Relaxed structures: Im-3m Mo(110) on Fd-3m MgAl2O4(110)

6 cells of Mo(110) on 1 of MgAl2O4(110), with [1-1-1] along [1-10]; the film is strained by +4.5% and +4.5% in the plane and −3.7% along its normal. The learned potential PET-MAD placed the film on the substrate, for up to three pairs of terminations. DFT then relaxed up to 6 Å on each side of the interface, with the rest of the substrate held and the rest of the film rigid, and the same atoms of each slab alone.

The interface (Al28Mg14Mo36O56), relaxed in r2SCAN+rVV10:
134
Lattice="5.7005 0 0 0 8.0617 0 0 0 46.08" pbc="T T F"
O 3.697 4.549 7.022
O 2.929 1.198 7.228
Al 3.006 3.001 7.355
Mg 2.95 5.984 8.221
O 1.476 2.97 8.285
Mg 5.477 4.125 8.274
O 1.402 7.169 8.43
Al 1.571 0.89 8.502
O 4.378 7.204 8.538
Al 4.166 0.88 8.643
O 4.21 2.736 8.687
O 0.067 0.906 9.562
Al 0.059 6.991 9.714
O 2.78 1.151 9.844
O 0.004 5.119 9.942
Al 2.868 3.035 9.989
O 2.862 4.902 9.97
Mg 0.008 1.99 11.226
Al 1.419 5.048 11.25
O 1.563 3.14 11.284
O 4.139 3.13 11.335
Al 4.286 5.063 11.264
O 1.259 6.923 11.255
O 4.456 6.942 11.275
Mg 2.849 7.974 11.329
O 2.85 4.93 12.538
O 0 5.147 12.538
Al 2.85 3.023 12.691
Al 0 7.054 12.691
O 0 0.899 12.844
O 2.85 1.116 12.844
Al 1.425 1.008 14.116
Al 4.275 1.008 14.116
O 1.578 2.915 14.116
O 4.122 2.915 14.116
Mg 0 4.031 14.116
Mg 2.85 6.046 14.116
O 1.272 7.162 14.116
O 4.429 7.162 14.116
O 0 0.899 15.388
O 2.85 1.116 15.388
Al 2.85 3.023 15.541
Al 0 7.054 15.541
O 2.85 4.93 15.694
O 0 5.147 15.694
Mg 2.85 0 16.966
Mg 0 2.015 16.966
O 1.578 3.131 16.966
O 4.122 3.131 16.966
Al 1.425 5.039 16.966
Al 4.275 5.039 16.966
O 1.272 6.946 16.966
O 4.429 6.946 16.966
O 2.85 4.93 18.238
O 0 5.147 18.238
Al 2.85 3.023 18.391
Al 0 7.054 18.391
O 0 0.899 18.545
O 2.85 1.116 18.545
Al 1.425 1.008 19.817
Al 4.275 1.008 19.817
O 1.578 2.915 19.817
O 4.122 2.915 19.817
Mg 0 4.031 19.817
Mg 2.85 6.046 19.817
O 1.272 7.162 19.817
O 4.429 7.162 19.817
O 0 0.899 21.088
O 2.85 1.116 21.088
Al 2.85 3.023 21.242
Al 0 7.054 21.242
O 2.85 4.93 21.395
O 0 5.147 21.395
O 1.573 3.13 22.63
O 4.133 3.132 22.634
Mg 2.851 8.004 22.628
Mg 0.001 2.006 22.686
Al 1.417 5.044 22.676
Al 4.286 5.044 22.674
O 1.254 6.933 22.67
O 4.446 6.933 22.689
O 2.852 4.912 23.934
Al 2.854 3.019 23.991
O 5.699 5.108 24.004
O 2.866 1.131 24.154
Al 0.012 7.003 24.21
O 5.697 0.949 24.337
Al 1.5 0.932 25.397
Al 4.213 0.948 25.438
O 1.537 2.862 25.391
O 4.097 2.884 25.443
O 1.371 7.222 25.419
Mg 2.89 6.107 25.48
O 4.415 7.232 25.503
Mg 5.678 4.031 25.692
Al 2.763 3.137 26.68
O 2.84 1.032 26.756
O 2.845 4.907 26.991
Mo 1.331 4.629 28.54
Mo 4.386 4.799 28.549
Mo 5.34 7.445 28.53
Mo 2.288 7.572 28.501
Mo 0.43 2.117 28.606
Mo 3.477 1.885 28.724
Mo 4.363 0.589 30.649
Mo 1.474 0.672 30.613
Mo 5.241 3.381 30.649
Mo 0.54 6.061 30.596
Mo 3.339 6.057 30.576
Mo 2.407 3.396 30.651
Mo 0.495 2.016 32.783
Mo 3.358 2.012 32.782
Mo 1.463 4.704 32.765
Mo 4.313 4.725 32.77
Mo 2.423 7.391 32.766
Mo 5.283 7.367 32.775
Mo 1.468 0.666 34.905
Mo 4.319 0.666 34.905
Mo 2.418 3.354 34.905
Mo 5.269 3.354 34.905
Mo 0.518 6.041 34.905
Mo 3.369 6.041 34.905
Mo 0.522 2.009 37.083
Mo 3.373 2.009 37.083
Mo 1.472 4.696 37.083
Mo 4.323 4.696 37.083
Mo 2.423 7.384 37.083
Mo 5.273 7.384 37.083
Mo 1.471 0.665 39.085
Mo 4.321 0.665 39.085
Mo 2.421 3.352 39.085
Mo 5.271 3.352 39.085
Mo 0.521 6.04 39.085
Mo 3.371 6.04 39.085

The strained slab of Im-3m Mo(110) alone (Mo36), relaxed in r2SCAN+rVV10:
36
Lattice="5.7005 0 0 0 8.0617 0 0 0 24" pbc="T T F"
Mo 0.518 1.992 6.766
Mo 3.369 1.992 6.766
Mo 1.468 4.679 6.766
Mo 4.319 4.679 6.766
Mo 2.418 7.367 6.766
Mo 5.269 7.367 6.766
Mo 1.467 0.649 8.752
Mo 4.318 0.649 8.752
Mo 2.417 3.336 8.752
Mo 5.268 3.336 8.752
Mo 0.517 6.023 8.752
Mo 3.368 6.023 8.752
Mo 0.517 1.993 10.927
Mo 3.368 1.993 10.927
Mo 1.467 4.68 10.927
Mo 4.318 4.68 10.927
Mo 2.417 7.367 10.927
Mo 5.268 7.367 10.927
Mo 1.466 0.65 13.056
Mo 4.316 0.65 13.056
Mo 2.416 3.337 13.056
Mo 5.266 3.337 13.056
Mo 0.516 6.024 13.056
Mo 3.366 6.024 13.056
Mo 0.52 1.993 15.234
Mo 3.37 1.993 15.234
Mo 1.47 4.68 15.234
Mo 4.321 4.68 15.234
Mo 2.42 7.367 15.234
Mo 5.271 7.367 15.234
Mo 1.469 0.649 17.236
Mo 4.319 0.649 17.236
Mo 2.419 3.336 17.236
Mo 5.269 3.336 17.236
Mo 0.519 6.023 17.236
Mo 3.369 6.023 17.236
